Relaxed surfaces of NaHg2In2 (I4/mmm)

Miller indices refer to the conventional cell with roughly a = 4.5 Å, c = 12.8 Å. A slab's termination, or an adsorbate's site, needn't be the most stable one. Unless it was free, the lattice is the bulk crystal's, which may come from another functional.

A (103) slab (10 Hg, 10 In and 5 Na atoms), relaxed in r2SCAN+rVV10 with the first 9 atoms held:
25
Lattice="4.4608 0 0 -2.2304 9.3993 0 0 0 28.9176" pbc="T T F"
Hg 0 0.501 11.92
In 2.23 6.954 12.109
In 0 5.366 13.676
Hg 0 2.419 13.865
Na 0 9.272 14.459
Hg 2.23 6.725 15.053
In 2.23 3.778 15.242
In 0 2.191 16.808
Hg 2.23 8.643 16.997
Hg 0.004 6.726 7.725
In 2.236 8.601 8.251
Na 2.234 4.679 8.39
In 2.24 1.215 8.654
Hg 0.012 2.688 9.748
Hg -0.002 5.46 10.598
In 0.001 8.452 10.694
Na 2.235 3.217 11.833
Na -0.005 5.928 17.085
In 2.23 0.693 18.224
Hg 2.233 3.685 18.32
Hg 2.219 6.456 19.17
In -0.01 7.929 20.264
Na -0.003 4.466 20.528
In -0.006 0.544 20.667
Hg 2.226 2.419 21.192

A (103) slab (14 Hg, 14 In and 7 Na atoms), relaxed in r2SCAN+rVV10 with the first 9 atoms held:
35
Lattice="4.4608 0 0 -2.2304 9.3993 0 0 0 35.1832" pbc="T T F"
Hg 2.23 6.725 15.053
In 2.23 3.778 15.242
In 0 2.191 16.808
Hg 2.23 8.643 16.997
Na 0 6.096 17.592
Hg 2.23 3.55 18.186
In 2.23 0.603 18.375
In 2.23 8.414 19.941
Hg 2.23 5.468 20.13
Hg -0.002 5.393 8.115
In -0.001 9.118 8.329
Na 2.228 3.182 8.413
In 2.228 7.195 8.948
Hg 0.003 1.014 9.703
Hg -0.005 3.683 10.807
In 0.002 7.715 11.265
In 2.229 5.477 11.397
Na 2.23 1.784 11.812
Hg 2.236 9.015 12.683
In 0.002 5.513 13.551
Hg 0.001 2.388 13.829
Na 0.002 9.342 14.901
Na -0.002 2.85 20.282
Hg 2.229 0.405 21.355
In -0.002 6.679 21.632
Hg 2.225 3.178 22.5
Na 0 1.009 23.372
In 2.231 6.716 23.786
In -0.002 4.477 23.918
Hg 0.005 8.51 24.377
Hg 2.227 1.779 25.48
In 2.233 4.998 26.235
Na 2.232 9.01 26.77
In 0.001 3.075 26.854
Hg 0.002 6.8 27.068

A (110) slab (10 Hg, 10 In and 5 Na atoms), relaxed in r2SCAN+rVV10 with the first 10 atoms held:
25
Lattice="6.3085 0 0 -3.1542 6.6011 0 0 0 29.0141" pbc="T T F"
Na 3.154 0 12.141
Hg 0 1.366 12.141
Hg 3.154 5.236 12.141
In -1.577 3.301 13.718
In 1.577 3.301 13.718
Na 0 0 15.296
Hg 3.154 1.366 15.296
Hg 0 5.236 15.296
In -1.577 3.301 16.873
In 1.577 3.301 16.873
In -0.152 2.996 7.752
In 3.002 3.605 7.752
Na 4.902 0 8.779
Hg 1.717 1.365 9.443
Hg -1.437 5.236 9.443
In 4.12 2.669 10.643
In 0.966 3.932 10.643
Na 3.183 0 18.16
Hg 0.095 1.374 18.462
Hg 3.249 5.227 18.462
In 4.287 2.777 19.994
In 1.133 3.824 19.994
Hg 2.009 1.379 21.159
Hg -1.145 5.222 21.159
Na 5.386 0 21.358

A (112) slab (12 Hg, 12 In and 6 Na atoms), relaxed in r2SCAN+rVV10 with the first 10 atoms held:
30
Lattice="6.3085 0 0 0 7.316 0 0 0 30.2277" pbc="T T F"
Hg 0 2.004 13.102
Na 3.154 3.236 13.691
In 1.577 6.894 13.691
In 4.731 6.894 13.691
Hg 0 4.468 14.28
Hg 3.154 0.644 15.948
Na 0 1.876 16.537
In 1.577 5.534 16.537
In 4.731 5.534 16.537
Hg 3.154 3.108 17.126
In 1.678 1.693 7.788
In 4.631 1.693 7.788
Hg 0 4.032 8.146
Na 3.154 5.819 8.207
Hg 0 6.761 8.678
Hg 3.154 3.324 10.092
In 1.572 0.934 10.834
In 4.737 0.934 10.834
Na 0 4.632 11.179
Hg 3.154 5.749 11.439
Hg 0 6.679 18.788
Na 3.154 0.481 19.049
In 1.583 4.179 19.394
In 4.726 4.179 19.394
Hg 0 1.789 20.135
Hg 3.154 5.667 21.549
Na 0 6.609 22.021
Hg 3.154 1.081 22.081
In 1.477 3.42 22.44
In 4.832 3.42 22.44
